Relaxed structures: CdCl2 on MgPSe3

In the stack, the two sheets are strained by up to about 3% to share a cell.

The stack (Cd19Cl38Mg14P14Se42), relaxed in r2SCAN+rVV10:
127
Lattice="16.7978 0 0 -8.3989 14.5473 0 0 0 23.8254" pbc="T T F"
Se 11.222 0.015 6.994
Se 14.801 0.663 6.996
Se 1.572 1.398 6.995
Se 5.224 2.096 6.995
Se 8.805 2.745 6.995
Se 12.371 3.476 6.995
Se -0.778 4.172 6.995
Se 2.801 4.821 6.994
Se 6.374 5.55 6.997
Se 10.018 6.252 6.997
Se -3.196 6.897 6.993
Se 0.375 7.629 6.994
Se 4.024 8.33 6.994
Se 7.601 8.976 6.996
Se 11.172 9.711 6.994
Se -1.978 10.407 6.993
Se 1.604 11.056 6.995
Se 5.175 11.787 6.994
Se 8.823 12.487 6.994
Se -4.397 13.135 6.992
Se -0.828 13.867 6.991
P 7.203 1.387 7.607
P 1.198 3.464 7.611
P 11.996 5.544 7.609
P 5.998 7.617 7.611
P 0 9.697 7.601
P -5.998 11.778 7.608
P 4.799 13.852 7.609
Mg 3.602 0.697 8.68
Mg 10.802 2.07 8.741
Mg 14.392 2.771 8.683
Mg 4.79 4.159 8.741
Mg 8.399 4.849 8.698
Mg 2.411 6.937 8.688
Mg 9.605 8.318 8.741
Mg -3.597 8.99 8.686
Mg 3.606 10.388 8.748
Mg 7.205 11.086 8.683
Mg -2.402 12.474 8.748
Mg 1.182 13.164 8.687
Mg -0.001 0 8.754
Mg -1.203 6.231 8.75
P 7.205 1.386 9.824
P 1.197 3.464 9.83
P 11.997 5.545 9.828
P 5.997 7.618 9.83
P -0.002 9.696 9.814
P -5.998 11.782 9.825
P 4.8 13.85 9.828
Se 5.603 0.031 10.437
Se 9.186 0.672 10.43
Se 12.823 1.369 10.447
Se -0.406 2.106 10.446
Se 3.178 2.758 10.443
Se 6.828 3.451 10.443
Se 10.397 4.184 10.444
Se 13.972 4.834 10.447
Se 0.82 5.532 10.436
Se 4.393 6.257 10.441
Se 7.976 6.912 10.446
Se 11.619 7.616 10.433
Se -1.61 8.343 10.424
Se 1.972 8.983 10.432
Se 5.625 9.684 10.446
Se 9.198 10.423 10.444
Se -4.019 11.072 10.426
Se -0.374 11.764 10.423
Se 3.197 12.488 10.429
Se 6.778 13.141 10.443
Se -6.368 13.851 10.437
Cl 14.899 0.428 13.926
Cl 8.257 1.196 13.94
Cl 1.633 1.955 13.929
Cl 11.802 2.724 13.929
Cl 5.169 3.487 13.93
Cl -1.451 4.254 13.93
Cl 8.708 5.019 13.929
Cl 2.088 5.786 13.935
Cl 12.249 6.542 13.935
Cl 5.618 7.32 13.928
Cl -1.008 8.08 13.947
Cl 9.151 8.842 13.928
Cl 2.526 9.622 13.942
Cl -4.111 10.369 13.947
Cl 6.056 11.149 13.932
Cl -7.208 12.669 13.931
Cl 2.961 13.453 13.939
Cl -3.676 14.202 13.94
Cl -0.578 11.912 13.954
Cd 0.309 0.17 15.37
Cd 10.478 0.936 15.373
Cd 3.845 1.703 15.372
Cd 14.014 2.467 15.37
Cd 7.382 3.234 15.372
Cd 0.753 3.998 15.372
Cd 10.919 4.76 15.371
Cd 4.289 5.529 15.37
Cd -2.342 6.293 15.372
Cd 7.826 7.06 15.368
Cd 1.196 7.826 15.375
Cd 11.359 8.59 15.374
Cd 4.732 9.359 15.372
Cd -1.902 10.122 15.381
Cd 8.267 10.888 15.371
Cd 1.637 11.656 15.377
Cd -4.996 12.421 15.375
Cd 5.175 13.187 15.373
Cd -1.46 13.953 15.378
Cl 12.689 0.68 16.811
Cl 6.054 1.446 16.813
Cl -0.576 2.212 16.81
Cl 9.594 2.977 16.812
Cl 2.963 3.742 16.813
Cl 13.132 4.508 16.812
Cl 6.498 5.274 16.811
Cl -0.132 6.039 16.812
Cl 10.036 6.804 16.81
Cl 3.405 7.571 16.811
Cl -3.226 8.334 16.813
Cl 6.941 9.104 16.81
Cl 0.31 9.868 16.814
Cl 10.475 10.635 16.812
Cl 3.849 11.401 16.813
Cl -2.787 12.166 16.815
Cl 7.382 12.932 16.812
Cl 0.752 13.697 16.813
Cl -5.881 14.465 16.812
